Relaxed surfaces of Sc6SbO12 (R-3)

Miller indices refer to the conventional cell with roughly a = 9.4 Å, c = 8.8 Å. A slab's termination, or an adsorbate's site, needn't be the most stable one. Unless it was free, the lattice is the bulk crystal's, which may come from another functional.

A (21-31) slab (48 O, 4 Sb and 24 Sc atoms, net moment 2 μB), relaxed in r2SCAN:
76
Lattice="6.0933 0 0 2.9165 12.3871 0 0 0 25.4123" pbc="T T F"
O 5.066 5.275 7.422
O 7.77 7.524 7.384
O 2.05 3.721 7.756
O 4.955 9.065 7.773
O 4.807 12.039 7.846
O 8.364 10.594 7.883
Sc 5.838 6.999 8.125
O 0.567 1.775 8.343
Sc 6.201 3.853 8.407
Sc 6.235 10.628 8.358
Sc 2.746 1.911 8.485
Sc 3.302 5.059 8.52
Sc 2.95 8.668 8.522
Sb 2.994 12.308 8.472
O 4.248 0.325 8.736
O 4.292 3.319 9.014
O 6.843 8.613 9.133
O 3.999 6.997 9.203
O 6.819 5.664 9.324
O 5.92 10.709 10.302
O 3.214 12.121 10.362
O 2.732 1.813 10.489
O 2.986 9.118 10.524
O 6.415 3.445 10.734
O 2.872 4.884 10.673
Sc 3.87 0.043 11.072
Sc 4.236 3.344 11.108
Sb 7.105 5.256 11.213
Sc 3.826 7.218 11.292
Sc 7.098 9.102 11.295
Sc 0.959 1.49 11.461
Sc 4.116 10.525 11.546
O 5.224 5.644 11.729
O 1.671 7.073 11.694
O 5.206 8.714 11.902
O 5.003 1.503 11.957
O 7.771 10.934 12.226
O 5.074 12.287 12.261
O 3.905 3.581 13.146
O 1.287 4.911 13.124
O 1.101 1.999 13.449
O 3.758 7.154 13.426
O 3.779 10.171 13.639
O 7.3 8.784 13.662
Sc 4.805 5.343 13.83
Sc 5.142 1.999 13.945
Sc 1.84 6.77 13.961
Sc 5.178 8.628 14.036
Sb 8.006 10.582 14.159
Sc 1.873 0.173 14.29
Sc 2.201 3.46 14.379
O 5.793 0.01 14.638
O 6.16 11.018 14.679
O 5.981 6.7 14.775
O 3.376 1.666 14.899
O 5.798 3.765 15.016
O 3.012 5.284 15.119
O 5.102 8.865 16.123
O 8.3 10.153 16.054
O 1.819 0.156 16.374
O 1.951 7.332 16.426
O 1.86 3.105 16.596
Sc 5.93 7.048 16.802
Sc 5.75 10.824 16.807
Sc 3.377 1.58 16.901
Sb 6.049 3.531 16.906
O 5.546 1.678 17.018
Sc 2.83 11.969 16.959
Sc 2.851 5.359 17.108
Sc 3.363 8.792 17.22
O 4.215 3.81 17.482
O 6.788 5.214 17.522
O 6.993 12.126 17.622
O 4.151 6.835 17.658
O 7.563 7.95 17.707
O 4.006 10.545 17.932

A (0001) slab (48 O, 4 Sb and 24 Sc atoms, net moment 4 μB), relaxed in r2SCAN:
76
Lattice="9.2792 0 0 4.6396 8.036 0 0 0 25.6454" pbc="T T F"
O 1.738 0.368 7.505
O 8.092 1.321 7.505
O 4.09 6.347 7.505
O 10.404 3.905 7.911
O 7.459 5.11 7.911
O 9.975 7.058 7.911
Sc 8.488 3.399 8.348
Sc 11.37 5.651 8.348
Sc 7.979 7.021 8.348
Sb 0 0 8.438
Sc 5.975 0.843 8.739
Sc 2.383 2.44 8.739
Sc 5.562 4.753 8.739
O 3.847 1.007 8.898
O 6.483 2.828 8.898
O 3.588 4.201 8.898
O 9.838 1.599 9.477
O 5.745 6.753 9.477
O 12.255 7.721 9.477
O 8.594 3.811 10.37
O 10.961 5.537 10.37
O 8.283 6.724 10.37
O 5.748 1.086 10.774
O 2.706 2.515 10.774
O 5.465 4.435 10.774
Sc 3.758 0.71 11.149
Sc 6.785 2.899 11.149
Sc 3.376 4.426 11.149
Sb 9.279 5.357 11.424
Sc 10.065 2.033 11.602
Sc 6.008 6.339 11.602
Sc 11.765 7.7 11.602
O 1.86 0.249 11.884
O 8.134 1.487 11.884
O 3.925 6.301 11.884
O 10.247 4 12.459
O 7.619 5.198 12.459
O 9.971 6.875 12.459
O 3.948 1.161 13.186
O 6.299 2.838 13.186
O 3.671 4.036 13.186
O 9.994 1.736 13.762
O 5.785 6.549 13.762
O 12.058 7.787 13.762
Sc 2.154 0.336 14.044
Sc 7.911 1.697 14.044
Sc 3.854 6.003 14.044
Sb 4.64 2.679 14.222
Sc 10.543 3.61 14.497
Sc 7.134 5.137 14.497
Sc 10.161 7.326 14.497
O 8.454 3.601 14.871
O 11.213 5.521 14.871
O 8.171 6.95 14.871
O 5.636 1.312 15.276
O 2.957 2.499 15.276
O 5.325 4.225 15.276
O 1.664 0.315 16.169
O 8.174 1.283 16.169
O 4.081 6.437 16.169
O 10.33 3.835 16.747
O 7.435 5.208 16.747
O 10.072 7.029 16.747
Sc 8.357 3.283 16.906
Sc 11.536 5.596 16.906
Sc 7.944 7.193 16.906
Sb 0 0 17.207
Sc 5.94 1.015 17.297
Sc 2.548 2.385 17.297
Sc 5.431 4.637 17.297
O 3.944 0.978 17.735
O 6.46 2.926 17.735
O 3.515 4.131 17.735
O 9.829 1.689 18.141
O 5.827 6.715 18.141
O 12.181 7.668 18.141

A (21-34) slab (72 O, 6 Sb and 36 Sc atoms, net moment 1.8 μB), relaxed in r2SCAN:
114
Lattice="6.0933 0 0 -1.9444 20.076 0 0 0 24.4982" pbc="T T F"
O 4.416 0.612 7.116
O -0.75 10.137 7.053
O 4.279 9.547 7.647
O 4.058 18.136 7.554
O 2.465 3.818 7.716
O -0.194 6.219 7.742
O 2.005 7.74 7.691
Sc 4.003 11.959 7.698
O 1.655 16.239 7.712
O 4.182 13.881 7.843
Sc 4.046 2.519 7.903
O 2.107 12.114 7.887
Sc 1.851 5.672 7.962
Sc 0.202 8.34 8.048
Sb 4.094 20.057 7.958
Sc 0.12 17.524 8.084
O 0.25 1.878 8.176
Sc 2.178 14.38 8.186
O -0.096 19.632 8.276
O 4.972 3.777 9.238
O 3.33 6.207 9.216
Sc 3.106 17.195 9.253
O 1.169 9.557 9.401
O 4.883 11.72 9.432
O -0.966 16.515 9.352
O 3.06 1.894 9.494
Sb 5.175 5.702 9.532
Sc 3.006 8.304 9.476
Sc 0.964 11.612 9.546
O 0.773 13.687 9.51
Sc 1.241 3.001 9.56
O 3.308 19.67 9.686
O 0.983 5.18 9.848
O -0.714 7.68 9.801
Sc -1.071 14.51 9.78
O 1.238 17.89 9.771
O 2.985 15.161 9.863
Sc 1.192 19.971 9.934
O 3.873 9.58 10.92
O 2.352 12.034 10.961
O 0.124 2.137 11.101
Sc 4.204 2.821 11.125
O 2.055 7.641 11.104
O 4.512 5.315 11.348
Sc 0.315 8.825 11.298
Sb 4.222 11.481 11.318
Sc 1.918 14.202 11.333
Sc -0.2 17.334 11.262
O 3.749 17.637 11.317
O 0.194 15.362 11.433
O -0.206 19.446 11.353
O 2.325 3.532 11.457
Sc 2.324 5.617 11.547
O 4.489 13.416 11.546
O 0.014 10.954 11.595
Sc 5.972 0.114 11.68
O 3.974 0.77 11.73
O 5.305 7.884 12.709
Sc 3.307 8.54 12.76
O 1.227 17.776 12.845
Sc 0.862 3.037 12.892
O 2.845 15.314 12.893
O 0.86 5.122 12.983
O 1.048 13.368 13.007
O 4.767 3.339 13.091
O 1.447 9.284 13.087
O 3.585 11.093 13.123
Sc -0.677 14.528 13.106
Sb 3.113 17.249 13.122
Sc 0.926 19.904 13.141
Sc 1.441 11.396 13.178
O 1.13 1.013 13.335
Sc 5.075 5.833 13.315
O 3.061 6.517 13.339
O -1.11 16.696 13.479
O 3.461 19.149 13.519
Sc 0.049 8.759 14.506
O 3.899 0.974 14.639
O 2.202 3.474 14.592
O 4.35 13.569 14.577
O 0.003 10.84 14.668
Sc 2.312 14.22 14.659
O 4.026 9.06 14.754
Sb 4.104 2.952 14.907
Sc 1.945 5.653 14.879
O 0.126 6.76 14.945
O 0.468 15.043 14.93
Sc 0.277 17.118 14.893
Sc 0.18 0.35 14.964
O 2.451 17.01 15.008
O 0.072 19.173 15.039
O 2.207 12.215 15.087
O -0.144 2.447 15.224
O 4.307 4.877 15.202
Sc 4.229 11.535 15.187
O 1.338 9.098 16.164
O 2.936 6.776 16.264
Sc -0.937 14.35 16.253
Sc 2.984 0.314 16.392
Sc 1.122 11.206 16.355
Sc 1.335 2.982 16.478
Sc 5.233 6.135 16.536
Sb 3.24 8.673 16.481
O 3.152 14.849 16.597
O -0.866 16.616 16.552
O 1.181 0.914 16.749
O 3.379 2.435 16.698
O 0.72 4.836 16.724
O -0.414 12.491 16.728
Sc 3.331 16.771 16.741
O 3.055 19.183 16.793
O 3.277 10.594 16.886
O 4.863 8.042 17.324
O 1.991 18.593 17.387
